Relaxed crystal structures

NiIrSi2 (Pmc21), relaxed in r2SCAN:
{"group": "Pmc2_1", "cell": {"a": 3.312, "b": 5.906, "c": 5.368}, "sites": [["Ni", "2a", 0, 0.0481, 0], ["Ir", "2b", 0.5, 0.4373, 0.0059], ["Si", "2a", 0, 0.3131, 0.3227], ["Si", "2b", 0.5, 0.1684, 0.6786]]}

NiRhSi2 (Pmc21), relaxed in r2SCAN:
{"group": "Pmc2_1", "cell": {"a": 3.158, "b": 6.011, "c": 5.419}, "sites": [["Ni", "2a", 0, 0.0473, 0], ["Rh", "2b", 0.5, 0.4361, 0.0065], ["Si", "2a", 0, 0.3077, 0.3216], ["Si", "2b", 0.5, 0.1757, 0.6825]]}
